Relaxed structures from a DFT study of the aqueous cleavage of the Ge-Ge bond of GeH2(GeH3)-GeH3 (a cluster model of germanium) by HF; 3 further explicit waters

They can include metastable forms and fragments. Learned potentials proposed many of the starting structures.

The reactants' complex (1 F, 3 Ge, 15 H and 3 O atoms, singlet), relaxed in B3LYP-D4 in a continuum of water:
22
pbc="F F F"
Ge 0.746 1.749 -0.633
Ge 0.593 -0.104 -2.208
Ge 2.226 -1.829 -1.667
F -0.194 -0.266 3.24
O -1.874 1.743 2.239
O -0.611 -1.645 1.302
O -2.495 -0.066 0.246
H 1.956 2.639 -0.99
H -0.521 2.63 -0.659
H 0.945 1.228 0.802
H -0.827 -0.714 -2.191
H 0.847 0.417 -3.641
H 3.656 -1.254 -1.708
H 1.975 -2.368 -0.24
H 2.151 -3.021 -2.645
H -0.33 -0.868 2.422
H -1.324 2.443 1.854
H -1.237 1.149 2.688
H 0.166 -1.699 0.722
H -1.296 -1.116 0.8
H -2.336 0.671 0.886
H -2.218 0.28 -0.617

The products' complex (1 F, 3 Ge, 15 H and 3 O atoms, singlet), relaxed in B3LYP-D4 in a continuum of water:
22
pbc="F F F"
Ge -0.758 1.166 -1.346
Ge 1.29 1.763 -0.169
Ge -1.87 0.96 2.63
F 2.102 0.157 0.232
O 0.411 -1.979 0.891
O 2.426 -1.381 -2.201
O -0.067 -2.612 -1.749
H -1.53 0.117 -0.534
H -1.603 2.442 -1.503
H -0.391 0.606 -2.73
H 2.386 2.448 -1.004
H 1.152 2.395 1.224
H -2.871 -0.089 2.118
H -2.241 1.362 4.07
H -1.912 2.2 1.721
H -0.452 0.365 2.617
H -0.34 -1.598 1.374
H 1.016 -1.224 0.752
H 2.463 -0.84 -1.393
H 1.555 -1.832 -2.132
H -0.007 -2.406 -0.784
H -0.758 -2.02 -2.085
